Relaxed point defects in CaCdO2 (Pnma)

Each is one defect in a periodic cell, named by the atoms that it adds and removes. Nearby atoms may have rearranged, and its site needn't be the most stable one. Unless it was free, the lattice is the bulk crystal's, which may come from another functional.

La in place of one Ca atom (Ca47Cd48LaO96, charge +1), relaxed in r2SCAN:
192
Lattice="0 9.8449 -11.4062 0 9.8449 11.4062 11.6659 9.8449 0" pbc="T T T"
Cd 3.538 12.334 -10.216
Ca 6.392 13.951 -9.764
La 0.592 10.665 -9.746
O 5.039 12.304 -8.596
O 5.039 15.583 -8.606
O 10.885 18.849 -8.605
O 2.109 12.282 -8.515
O 7.956 15.588 -8.493
O 7.965 18.873 -8.486
Ca 3.495 10.665 -7.314
Ca 3.474 13.954 -7.332
Ca 9.285 17.217 -7.323
Ca 9.253 20.511 -7.29
Cd 0.578 8.993 -6.851
Cd 0.578 12.336 -6.85
Cd 6.42 12.31 -6.886
Cd 6.411 15.588 -6.888
Cd 6.403 18.861 -6.891
O 1.551 7.374 -5.678
O 4.294 9.026 -5.73
O 1.542 10.665 -5.695
O 4.294 12.305 -5.73
O 7.375 13.949 -5.673
O 1.55 13.958 -5.679
O 4.293 15.585 -5.732
O 10.128 15.589 -5.727
O 7.377 17.229 -5.675
O 10.133 18.87 -5.729
O 7.377 20.511 -5.683
O 10.132 22.152 -5.729
Cd 5.258 10.666 -4.508
Cd 5.257 13.946 -4.51
Cd 11.089 13.947 -4.513
Cd 5.257 17.226 -4.513
Cd 11.083 17.221 -4.501
Cd 11.085 20.511 -4.501
Cd 11.084 23.799 -4.501
Ca 2.371 5.742 -4.068
Ca 2.371 9.025 -4.06
Ca 2.372 12.306 -4.06
Ca 8.201 12.307 -4.064
Ca 2.371 15.588 -4.067
Ca 8.199 15.586 -4.063
Ca 8.2 18.868 -4.06
Ca 8.201 22.154 -4.058
O 3.708 7.385 -2.907
O 3.709 10.666 -2.906
O 9.55 10.666 -2.884
O 3.708 13.946 -2.907
O 9.547 13.942 -2.899
O 3.712 17.231 -2.911
O 9.541 17.227 -2.901
O 9.539 20.51 -2.903
O 9.54 23.794 -2.9
O 0.788 4.102 -2.793
O 0.793 7.386 -2.795
O 0.797 10.665 -2.799
O 6.626 10.666 -2.794
O 0.793 13.945 -2.794
O 6.627 13.943 -2.794
O 0.789 17.227 -2.793
O 6.627 17.228 -2.795
O 6.627 20.511 -2.794
Ca 11.103 12.319 -1.66
Ca 5.284 9.027 -1.634
Ca 5.286 12.305 -1.634
Ca 5.287 15.582 -1.636
Ca 11.115 15.596 -1.633
Ca 5.291 18.866 -1.641
Ca 11.116 18.873 -1.632
Ca 11.118 22.148 -1.631
Ca 5.291 22.154 -1.641
Ca 11.115 25.423 -1.632
Cd 2.346 4.127 -1.203
Cd 2.34 7.392 -1.191
Cd 2.34 10.666 -1.188
Cd 8.163 10.667 -1.19
Cd 2.341 13.937 -1.189
Cd 8.169 13.956 -1.192
Cd 2.346 17.203 -1.203
Cd 8.169 17.234 -1.187
Cd 2.362 20.51 -1.22
Cd 8.17 20.511 -1.184
Cd 8.169 23.785 -1.185
O 1.392 2.476 0.015
O 4.458 4.114 -0.029
O 1.378 5.75 0.027
O 4.459 7.389 -0.025
O 1.376 9.028 0.027
O 7.219 9.025 0.03
O 4.46 10.665 -0.024
O 10.307 10.666 0.014
O 1.375 12.303 0.028
O 7.218 12.307 0.03
O 4.459 13.942 -0.024
O 10.3 13.946 -0.01
O 1.378 15.58 0.027
O 7.213 15.588 0.031
O 4.459 17.216 -0.029
O 10.29 17.232 -0.023
O 1.392 18.854 0.016
O 7.204 18.871 0.032
O 4.43 20.51 -0.026
O 10.287 20.51 -0.024
O 7.203 22.149 0.033
O 10.289 23.789 -0.022
O 7.213 25.433 0.031
O 10.302 27.075 -0.01
Cd 3.499 5.759 1.192
Cd 3.494 9.028 1.191
Cd 9.297 8.994 1.193
Cd 3.495 12.302 1.192
Cd 9.297 12.337 1.194
Cd 3.5 15.574 1.193
Cd 9.322 15.602 1.192
Cd 3.538 18.84 1.19
Cd 9.327 18.872 1.192
Cd 9.327 22.147 1.193
Cd 9.321 25.421 1.192
Ca 0.547 4.19 1.632
Ca 0.548 7.411 1.635
Ca 6.374 7.38 1.639
Ca 0.548 10.665 1.635
Ca 6.375 10.666 1.637
Ca 0.547 13.921 1.637
Ca 6.376 13.951 1.638
Ca 0.546 17.142 1.628
Ca 6.392 17.225 1.644
Ca 6.396 20.51 1.645
O 5.043 9.024 2.794
O 5.043 12.307 2.794
O 10.884 12.325 2.803
O 5.04 15.593 2.801
O 10.872 15.603 2.798
O 5.04 18.87 2.81
O 10.873 18.875 2.799
O 10.872 22.145 2.799
O 10.872 25.419 2.796
O 2.12 5.728 2.904
O 2.122 9.023 2.907
O 2.121 12.309 2.906
O 7.965 12.305 2.92
O 2.12 15.604 2.904
O 7.957 15.588 2.913
O 2.112 18.899 2.893
O 7.957 18.872 2.91
O 7.956 22.149 2.909
Ca 3.462 7.387 4.068
Ca 3.463 10.665 4.068
Ca 3.464 13.946 4.068
Ca 9.287 13.96 4.084
Ca 3.474 17.222 4.075
Ca 9.298 17.236 4.072
Ca 9.304 20.51 4.072
Ca 9.299 23.785 4.071
Cd 0.576 5.758 4.516
Cd 0.576 9.028 4.515
Cd 0.577 12.302 4.514
Cd 6.403 12.314 4.515
Cd 0.576 15.576 4.515
Cd 6.411 15.59 4.518
Cd 6.42 18.865 4.521
O 1.541 7.387 5.731
O 4.294 9.023 5.676
O 1.537 10.666 5.734
O 4.294 12.309 5.675
O 1.541 13.945 5.729
O 7.376 13.947 5.73
O 4.293 15.59 5.675
O 10.128 15.587 5.68
O 7.376 17.227 5.735
O 10.127 18.871 5.686
O 7.372 20.51 5.735
O 10.126 22.15 5.685
Cd 5.264 10.667 6.886
Cd 5.258 13.949 6.892
Cd 5.256 17.229 6.897
Cd 11.088 17.228 6.895
Cd 11.089 20.511 6.896
Ca 2.374 9.023 7.328
Ca 2.376 12.309 7.327
Ca 8.199 15.589 7.344
Ca 8.2 18.87 7.342
O 3.718 10.666 8.481
O 3.713 13.945 8.494
O 9.547 17.234 8.509
O 0.785 10.665 8.624
O 6.626 13.948 8.613
O 6.627 17.233 8.612
Ca 11.103 18.856 9.747
Ca 5.287 15.593 9.769
Cd 8.169 17.219 10.214

La in place of one Ca atom (Ca23Cd24LaO48, charge +1), loosely relaxed in HSE06:
96
Lattice="-5.833 -9.8449 0 5.833 -9.8449 0 -5.833 0 11.4062" pbc="T T T"
O 1.399 -17.228 0.014
O 1.393 -13.94 0.017
O -4.435 -10.667 0.017
O 1.393 -10.661 0.025
O 4.477 -9.024 0.017
O 1.393 -7.388 0.025
O 1.393 -4.109 0.016
Cd -2.324 -13.946 1.19
Cd -2.281 -10.685 1.184
Cd 3.485 -10.688 1.189
Cd -2.281 -7.363 1.184
Cd 3.485 -7.359 1.191
Cd -2.324 -4.103 1.189
Ca 0.552 -15.499 1.622
Ca 0.556 -12.292 1.628
Ca 0.567 -9.024 1.642
Ca 0.557 -5.756 1.627
Ca 0.547 -2.552 1.616
La -5.243 -9.022 1.655
O -0.758 -17.214 2.793
O -0.776 -13.922 2.794
O -6.589 -10.682 2.789
O -0.772 -10.657 2.799
O -0.774 -7.389 2.8
O -0.777 -4.126 2.794
O -3.696 -13.928 2.899
O 2.147 -10.665 2.909
O -3.703 -10.619 2.878
O -3.707 -7.42 2.878
O 2.144 -7.382 2.909
O -3.696 -4.119 2.898
Ca -2.407 -18.868 4.11
Ca -2.374 -15.578 4.084
Ca -2.36 -12.306 4.078
Ca -2.328 -9.026 4.094
Ca -2.361 -5.741 4.078
Ca -2.375 -2.47 4.085
Cd -5.244 -13.953 4.509
Cd 0.589 -13.939 4.509
Cd -5.242 -10.692 4.542
Cd 0.59 -10.671 4.514
Cd -5.243 -7.357 4.543
Cd 0.589 -7.377 4.515
O -1.521 -17.225 5.671
O -4.298 -15.586 5.719
O -1.524 -13.943 5.673
O -4.293 -12.312 5.719
O -7.354 -10.668 5.67
O -1.525 -10.662 5.683
O -4.3 -9.023 5.708
O 1.532 -9.024 5.72
O -1.524 -7.387 5.682
O -4.293 -5.736 5.72
O -1.524 -4.105 5.673
O -4.299 -2.461 5.72
Cd -6.432 -12.314 6.898
Cd -0.593 -12.308 6.897
Cd -6.421 -9.024 6.891
Cd -0.588 -9.024 6.903
Cd -6.432 -5.734 6.899
Cd -0.593 -5.74 6.896
Ca -3.469 -17.222 7.328
Ca -3.472 -13.944 7.329
Ca -3.468 -10.664 7.339
Ca -3.468 -7.383 7.339
Ca -3.473 -4.105 7.328
Ca -3.471 -0.826 7.329
O -2.146 -15.586 8.497
O -7.979 -12.307 8.497
O -2.144 -12.3 8.501
O -7.972 -9.026 8.476
O -2.136 -9.025 8.52
O -2.144 -5.748 8.501
O -5.064 -15.587 8.606
O -5.062 -12.303 8.601
O -5.056 -9.024 8.599
O 0.768 -9.026 8.618
O -5.063 -5.745 8.602
O -5.063 -2.462 8.606
Ca -6.403 -17.215 9.745
Ca -0.571 -10.678 9.744
Ca -6.388 -13.946 9.769
Ca -6.384 -10.666 9.757
Ca -6.385 -7.382 9.758
Ca -6.39 -4.102 9.768
Cd -3.51 -15.577 10.2
Cd -9.343 -12.316 10.201
Cd -3.514 -12.305 10.202
Cd -9.321 -9.025 10.177
Cd -3.518 -9.025 10.209
Cd -3.514 -5.743 10.202
O -7.216 -15.589 11.389
O -7.217 -12.31 11.373
O -7.244 -9.024 11.369
O -7.217 -5.738 11.373
O -7.217 -2.458 11.389

La in place of one Ca atom (Ca23Cd24LaO48, atomic moments summing to 0.5 μB), loosely relaxed in HSE06:
96
Lattice="-5.833 -9.8449 0 5.833 -9.8449 0 -5.833 0 11.4062" pbc="T T T"
O 1.387 -17.229 0.018
O 1.383 -13.94 0.02
O -4.447 -10.665 0.02
O 1.383 -10.66 0.026
O 4.488 -9.024 0.014
O 1.384 -7.389 0.026
O 1.382 -4.11 0.019
Cd -2.324 -13.946 1.183
Cd -2.28 -10.684 1.179
Cd 3.484 -10.688 1.184
Cd -2.28 -7.364 1.178
Cd 3.484 -7.36 1.184
Cd -2.324 -4.103 1.183
Ca 0.548 -15.498 1.626
Ca 0.554 -12.289 1.631
Ca 0.565 -9.024 1.645
Ca 0.555 -5.759 1.631
Ca 0.545 -2.553 1.622
La -5.246 -9.022 1.67
O -0.765 -17.21 2.793
O -0.781 -13.919 2.794
O -6.595 -10.685 2.791
O -0.776 -10.656 2.802
O -0.778 -7.391 2.803
O -0.781 -4.13 2.794
O -3.7 -13.928 2.897
O 2.141 -10.664 2.91
O -3.708 -10.621 2.878
O -3.709 -7.421 2.877
O 2.14 -7.383 2.91
O -3.7 -4.119 2.897
Ca -2.408 -18.869 4.108
Ca -2.375 -15.578 4.078
Ca -2.361 -12.305 4.072
Ca -2.331 -9.024 4.089
Ca -2.362 -5.741 4.072
Ca -2.375 -2.47 4.079
Cd -5.244 -13.952 4.514
Cd 0.589 -13.941 4.514
Cd -5.242 -10.689 4.548
Cd 0.59 -10.671 4.521
Cd -5.242 -7.359 4.548
Cd 0.59 -7.376 4.522
O -1.532 -17.224 5.669
O -4.288 -15.585 5.722
O -1.534 -13.943 5.67
O -4.284 -12.312 5.721
O -7.364 -10.669 5.668
O -1.532 -10.662 5.68
O -4.289 -9.024 5.713
O 1.542 -9.024 5.723
O -1.531 -7.386 5.68
O -4.284 -5.736 5.721
O -1.533 -4.105 5.67
O -4.29 -2.462 5.722
Cd -6.432 -12.314 6.893
Cd -0.593 -12.308 6.89
Cd -6.42 -9.024 6.883
Cd -0.588 -9.024 6.896
Cd -6.432 -5.734 6.893
Cd -0.593 -5.739 6.89
Ca -3.467 -17.221 7.331
Ca -3.47 -13.943 7.332
Ca -3.467 -10.664 7.342
Ca -3.467 -7.383 7.341
Ca -3.471 -4.105 7.332
Ca -3.468 -0.827 7.332
O -2.143 -15.585 8.498
O -7.976 -12.308 8.498
O -2.14 -12.3 8.501
O -7.967 -9.025 8.476
O -2.131 -9.025 8.521
O -2.14 -5.748 8.501
O -5.06 -15.587 8.605
O -5.058 -12.304 8.6
O -5.052 -9.024 8.598
O 0.774 -9.026 8.615
O -5.058 -5.744 8.6
O -5.059 -2.461 8.605
Ca -6.401 -17.216 9.741
Ca -0.569 -10.678 9.74
Ca -6.387 -13.946 9.766
Ca -6.383 -10.667 9.754
Ca -6.383 -7.382 9.755
Ca -6.388 -4.102 9.765
Cd -3.51 -15.578 10.207
Cd -9.343 -12.316 10.207
Cd -3.514 -12.305 10.208
Cd -9.319 -9.024 10.182
Cd -3.517 -9.024 10.214
Cd -3.514 -5.743 10.208
O -7.207 -15.589 11.386
O -7.209 -12.31 11.37
O -7.234 -9.024 11.365
O -7.208 -5.738 11.37
O -7.207 -2.459 11.387
